Relaxed point defects in RbYSe2 (R-3m)

Each is one defect in a periodic cell, named by the atoms that it adds and removes. Nearby atoms may have rearranged, and its site needn't be the most stable one. Unless it was free, the lattice is the bulk crystal's, which may come from another functional.

One Se vacancy (Rb12Se23Y12, charge +2), relaxed in r2SCAN+rVV10:
47
Lattice="-8.3985 2.4244 -7.8964 -2.0996 -8.4856 -7.8964 -10.4981 1.2122 7.8964" pbc="T T T"
Rb -10.495 -6.056 -15.785
Y -10.489 -3.375 -12.012
Se -6.356 -6.094 -10.288
Se -8.458 -2.453 -10.287
Se -12.539 -2.446 -10.29
Rb -4.221 -4.871 -7.903
Rb -16.801 -4.824 -7.915
Rb -10.47 -1.183 -7.891
Rb -6.331 -1.216 -7.902
Rb -12.647 -4.814 -7.836
Rb -8.358 -4.824 -7.828
Se -12.706 -0.06 -5.576
Se -8.384 -7.281 -5.508
Se -14.726 -3.645 -5.492
Se -10.5 -3.616 -5.508
Se -6.279 -3.622 -5.487
Se -4.122 -7.314 -5.401
Se -18.964 -3.672 -5.418
Se -8.398 0.092 -5.403
Y -10.738 1.076 -4.117
Y -6.072 1.094 -4.115
Y -10.477 -6.047 -3.955
Y -14.645 -6.059 -3.928
Y -6.293 -6.059 -3.945
Y -12.638 -2.468 -3.929
Y -16.811 -2.43 -3.926
Y -8.396 -2.415 -3.946
Y -4.197 -2.421 -3.908
Y -14.757 1.204 -3.93
Se -12.586 -4.85 -2.374
Se -8.387 -4.839 -2.401
Se -14.719 -1.222 -2.377
Se -10.494 -1.163 -2.411
Se -2.089 -1.204 -2.386
Se -6.291 -1.147 -2.393
Se -16.795 2.438 -2.375
Se -12.555 2.407 -2.411
Rb -12.576 0.016 -0.067
Rb -6.339 -3.658 -0.034
Rb -10.482 -3.649 -0.018
Rb -4.162 0.014 0.006
Rb -8.395 -0.057 0.061
Se -12.594 -2.313 2.32
Se -14.602 1.165 2.322
Se -8.422 -2.441 2.404
Se -10.483 1.224 2.381
Y -10.473 -1.165 3.968

One Y vacancy (Rb12Se24Y11, charge -3), relaxed in r2SCAN+rVV10:
47
Lattice="-8.3985 2.4244 -7.8964 -2.0996 -8.4856 -7.8964 -10.4981 1.2122 7.8964" pbc="T T T"
Y -10.498 -3.636 -11.849
Se -10.498 -6.066 -10.277
Se -6.33 -6.062 -10.298
Se -8.409 -2.458 -10.299
Se -12.561 -2.432 -10.287
Rb -16.838 -4.837 -7.978
Rb -4.273 -4.842 -7.896
Rb -6.325 -1.287 -7.896
Rb -14.603 -1.162 -7.878
Rb -10.469 -1.146 -7.906
Rb -12.554 -4.87 -7.822
Rb -8.453 -4.885 -7.822
Se -8.255 -7.344 -5.572
Se -14.718 -3.631 -5.551
Se -10.484 -3.484 -5.572
Se -4.165 -7.281 -5.5
Se -18.894 -3.64 -5.526
Se -6.297 -3.641 -5.494
Se -12.585 0.001 -5.467
Se -8.384 0.027 -5.501
Y -14.599 -6.054 -3.975
Y -12.548 -2.512 -3.952
Y -16.793 -2.428 -3.953
Y -4.197 -2.429 -3.952
Y -10.501 1.205 -3.952
Y -6.294 1.204 -3.952
Y -14.742 1.292 -3.952
Y -6.395 -6.078 -3.929
Y -8.456 -2.507 -3.93
Se -14.707 -1.223 -2.439
Se -10.493 -1.193 -2.353
Se -6.281 -1.185 -2.391
Se -2.098 -1.216 -2.409
Se -12.574 2.411 -2.352
Se -12.739 -4.786 -2.334
Se -8.244 -4.764 -2.304
Se -16.808 2.263 -2.335
Rb -12.54 -7.245 -0.083
Rb -10.503 -3.687 -0.082
Rb -12.69 -0.059 -0.026
Rb -4.122 -0.015 -0.008
Rb -8.39 0.041 0.074
Se -8.401 -2.452 2.347
Se -10.65 1.119 2.297
Se -12.612 -2.461 2.381
Se -14.732 1.21 2.382
Y -10.439 -1.139 3.922

One interstitial Se atom (Rb12Se25Y12, charge -2), relaxed in r2SCAN+rVV10:
49
Lattice="-8.3985 2.4244 -7.8964 -2.0996 -8.4856 -7.8964 -10.4981 1.2122 7.8964" pbc="T T T"
Y -10.521 -3.721 -11.699
Se -6.3 -6.073 -10.257
Se -12.596 -2.373 -10.252
Se -8.406 -2.422 -10.256
Se -10.625 -6.136 -10.132
Rb -8.434 -4.87 -7.859
Rb -4.241 -4.906 -7.919
Rb -16.819 -4.818 -7.867
Rb -12.644 -4.777 -7.865
Rb -14.649 -1.184 -7.859
Rb -10.499 -1.22 -7.866
Rb -6.369 -1.22 -7.918
Rb -20.943 -4.819 -7.826
Se -4.215 -7.345 -5.469
Se -8.311 -7.249 -5.469
Se -14.72 -3.649 -5.505
Se -10.434 -3.574 -5.467
Se -6.279 -3.624 -5.539
Se -12.628 -0.017 -5.47
Se -8.469 0.022 -5.469
Se -18.932 -3.656 -5.416
Y -4.062 -2.348 -4.106
Y -14.669 -6.166 -4.039
Y -12.597 -2.478 -3.965
Y -14.743 1.241 -3.966
Y -6.237 -6.013 -3.944
Y -16.866 -2.464 -3.936
Y -8.326 -2.395 -3.944
Y -10.516 1.202 -3.933
Y -10.375 -5.99 -3.8
Y -6.383 1.234 -3.805
Se -14.77 -1.254 -2.462
Se -12.592 -4.84 -2.356
Se -10.46 -1.276 -2.412
Se -6.251 -1.237 -2.359
Se -16.785 2.425 -2.356
Se -12.635 2.492 -2.413
Se -8.266 -4.772 -2.316
Se -2.066 -1.193 -2.177
Rb -12.656 -0.028 -0.52
Rb -10.484 -3.668 0.03
Rb -8.356 -0.08 0.031
Rb -4.205 0.002 0.03
Se -12.655 -2.929 2.366
Se -8.421 -2.439 2.393
Se -12.529 0.04 2.389
Se -15.161 1.416 2.365
Se -9.984 1.505 2.368
Y -10.575 -1.135 3.858

One interstitial Rb atom (Rb13Se24Y12, charge +1), relaxed in r2SCAN+rVV10:
49
Lattice="-8.3985 2.4244 -7.8964 -2.0996 -8.4856 -7.8964 -10.4981 1.2122 7.8964" pbc="T T T"
Y -10.511 -3.674 -11.814
Se -6.335 -6.072 -10.307
Se -8.425 -2.45 -10.306
Se -12.603 -2.433 -10.258
Se -10.529 -6.08 -10.239
Rb -4.218 -5.427 -7.984
Rb -6.807 -0.939 -7.984
Rb -20.969 -4.833 -7.87
Rb -16.803 -4.837 -7.883
Rb -12.57 -4.786 -7.867
Rb -8.394 -4.846 -7.898
Rb -14.721 -1.226 -7.868
Rb -10.558 -1.22 -7.87
Se -8.376 -7.251 -5.517
Se -18.933 -3.658 -5.507
Se -14.7 -3.656 -5.511
Se -10.467 -3.628 -5.517
Se -6.309 -3.642 -5.468
Se -12.604 -0.003 -5.506
Se -4.212 -7.334 -5.436
Se -8.458 0.02 -5.436
Y -16.83 -2.443 -3.986
Y -12.58 -2.436 -3.978
Y -14.699 1.233 -3.979
Y -6.31 -6.062 -3.925
Y -14.68 -6.046 -3.94
Y -10.439 -6.026 -3.938
Y -8.405 -2.433 -3.925
Y -10.536 1.191 -3.906
Y -6.337 1.218 -3.919
Y -4.183 -2.416 -3.793
Se -14.713 -1.222 -2.534
Se -12.556 -4.846 -2.405
Se -8.378 -4.837 -2.36
Se -10.486 -1.256 -2.384
Se -6.308 -1.214 -2.362
Se -16.773 2.459 -2.405
Se -12.631 2.456 -2.384
Se -2.063 -1.191 -2.337
Rb -12.058 0.311 -0.073
Rb -10.492 -3.648 0.014
Rb -8.33 -0.008 0.029
Rb -4.236 -0.047 0.027
Rb -14.667 -1.195 0.52
Se -12.569 -2.448 2.444
Se -8.417 -2.416 2.384
Se -14.703 1.249 2.443
Se -10.432 1.25 2.466
Y -10.476 -1.205 3.956

One interstitial Y atom (Rb12Se24Y13, charge +3), relaxed in r2SCAN+rVV10:
49
Lattice="-8.3985 2.4244 -7.8964 -2.0996 -8.4856 -7.8964 -10.4981 1.2122 7.8964" pbc="T T T"
Y -10.545 -3.729 -11.856
Se -6.356 -6.172 -10.38
Se -8.522 -2.419 -10.378
Se -10.539 -6.085 -10.272
Se -12.604 -2.447 -10.304
Rb -4.253 -5.492 -8.083
Rb -6.881 -0.933 -8.082
Rb -8.413 -4.858 -7.948
Rb -20.951 -4.822 -7.871
Rb -16.773 -4.782 -7.912
Rb -12.585 -4.755 -7.859
Rb -10.615 -1.201 -7.853
Rb -14.735 -1.234 -7.848
Se -6.182 -3.569 -5.655
Se -8.357 -7.278 -5.518
Se -4.22 -7.349 -5.484
Se -18.907 -3.643 -5.509
Se -10.482 -3.599 -5.517
Se -8.475 0.021 -5.484
Se -14.704 -3.594 -5.412
Se -12.679 -0.046 -5.4
Y -6.291 -6.095 -3.967
Y -14.614 -6.033 -3.964
Y -10.41 -6.011 -3.978
Y -8.424 -2.401 -3.968
Y -6.402 1.217 -3.96
Y -16.877 -2.47 -3.909
Y -12.548 -2.452 -3.895
Y -10.547 1.184 -3.93
Y -14.697 1.269 -3.895
Y -4.166 -2.404 -3.643
Se -12.527 -4.88 -2.414
Se -8.319 -4.803 -2.449
Se -10.436 -1.256 -2.395
Se -6.322 -1.207 -2.408
Se -2.036 -1.177 -2.366
Se -16.789 2.502 -2.414
Se -12.605 2.501 -2.395
Se -14.713 -1.223 -1.979
Rb -12.03 0.327 -0.154
Rb -10.427 -3.649 -0.015
Rb -4.247 -0.107 0.043
Rb -8.31 -0.035 0.038
Y -14.681 -1.203 0.847
Se -12.686 -2.367 2.257
Se -14.692 1.106 2.256
Se -10.423 1.256 2.42
Se -8.365 -2.451 2.484
Y -10.431 -1.155 3.933

Rb in place of one Y atom (Rb13Se24Y11, charge -2), relaxed in r2SCAN+rVV10:
48
Lattice="-8.3985 2.4244 -7.8964 -2.0996 -8.4856 -7.8964 -10.4981 1.2122 7.8964" pbc="T T T"
Y -10.489 -3.645 -11.848
Se -10.496 -6.063 -10.267
Se -6.342 -6.052 -10.299
Se -8.407 -2.47 -10.299
Se -12.539 -2.422 -10.282
Rb -16.82 -4.85 -7.951
Rb -4.326 -4.828 -7.856
Rb -6.342 -1.336 -7.853
Rb -10.45 -1.091 -7.946
Rb -12.571 -4.85 -7.849
Rb -8.438 -4.874 -7.844
Rb -14.557 -1.134 -7.849
Se -8.137 -7.403 -5.62
Se -14.713 -3.625 -5.552
Se -10.477 -3.345 -5.617
Se -4.149 -7.284 -5.498
Se -18.895 -3.641 -5.536
Se -6.306 -3.648 -5.468
Se -12.563 0.014 -5.471
Se -8.386 0.046 -5.496
Rb -10.495 -6.061 -3.952
Y -14.689 -6.049 -3.986
Y -16.806 -2.434 -3.97
Y -12.587 -2.442 -3.95
Y -4.197 -2.423 -3.951
Y -14.699 1.228 -3.952
Y -6.298 1.217 -3.951
Y -6.308 -6.08 -3.916
Y -8.41 -2.427 -3.918
Y -10.491 1.218 -3.932
Se -14.73 -1.23 -2.436
Se -10.497 -1.192 -2.352
Se -6.265 -1.167 -2.38
Se -2.086 -1.206 -2.432
Se -12.858 -4.723 -2.286
Se -8.144 -4.704 -2.255
Se -16.814 2.13 -2.289
Se -12.579 2.41 -2.345
Rb -12.554 -7.251 -0.059
Rb -10.507 -3.66 -0.053
Rb -12.735 -0.083 -0.054
Rb -8.385 0.021 0.047
Rb -4.069 -0.023 -0.047
Se -8.393 -2.446 2.348
Se -10.749 1.064 2.25
Se -12.632 -2.474 2.375
Se -14.752 1.207 2.373
Y -10.484 -1.215 3.911

Y in place of one Rb atom (Rb11Se24Y13, charge +2), relaxed in r2SCAN+rVV10:
48
Lattice="-8.3985 2.4244 -7.8964 -2.0996 -8.4856 -7.8964 -10.4981 1.2122 7.8964" pbc="T T T"
Y -10.488 -3.641 -11.964
Se -10.501 -6.063 -10.428
Se -12.601 -2.497 -10.374
Se -6.379 -6.028 -10.343
Se -8.409 -2.512 -10.343
Rb -16.61 -4.866 -7.891
Rb -12.568 -4.905 -7.898
Rb -8.462 -4.887 -7.907
Rb -4.265 -4.738 -7.898
Rb -10.577 -1.383 -7.906
Rb -6.235 -1.326 -7.898
Se -19.032 -3.717 -5.858
Se -4.058 -7.356 -5.849
Se -8.399 0.159 -5.846
Se -6.309 -3.644 -5.508
Se -12.638 -0.024 -5.506
Se -8.479 -7.289 -5.425
Se -14.635 -3.672 -5.423
Se -10.552 -3.699 -5.424
Y -10.473 1.226 -4.085
Y -6.296 1.22 -4.067
Y -6.343 -6.058 -3.985
Y -8.417 -2.463 -3.986
Y -16.76 -2.404 -3.972
Y -12.582 -2.386 -3.915
Y -4.24 -2.448 -3.93
Y -14.657 1.206 -3.914
Y -14.702 -6.071 -3.831
Y -10.52 -6.074 -3.816
Se -10.449 -1.151 -2.477
Se -6.362 -1.182 -2.476
Se -12.519 2.435 -2.476
Se -8.358 -4.827 -2.392
Se -14.688 -1.208 -2.391
Se -12.596 -5.017 -2.048
Se -1.963 -1.134 -2.04
Se -16.941 2.507 -2.049
Rb -6.3 -3.638 -0.001
Rb -10.418 -3.467 0.006
Rb -12.536 0.035 0.008
Rb -4.386 0.015 -0.009
Rb -8.431 0.052 -0.002
Se -12.588 -2.341 2.444
Se -14.619 1.178 2.444
Se -8.398 -2.354 2.474
Se -10.496 1.212 2.531
Y -10.509 -1.213 4.065
Y -10.502 1.21 7.886
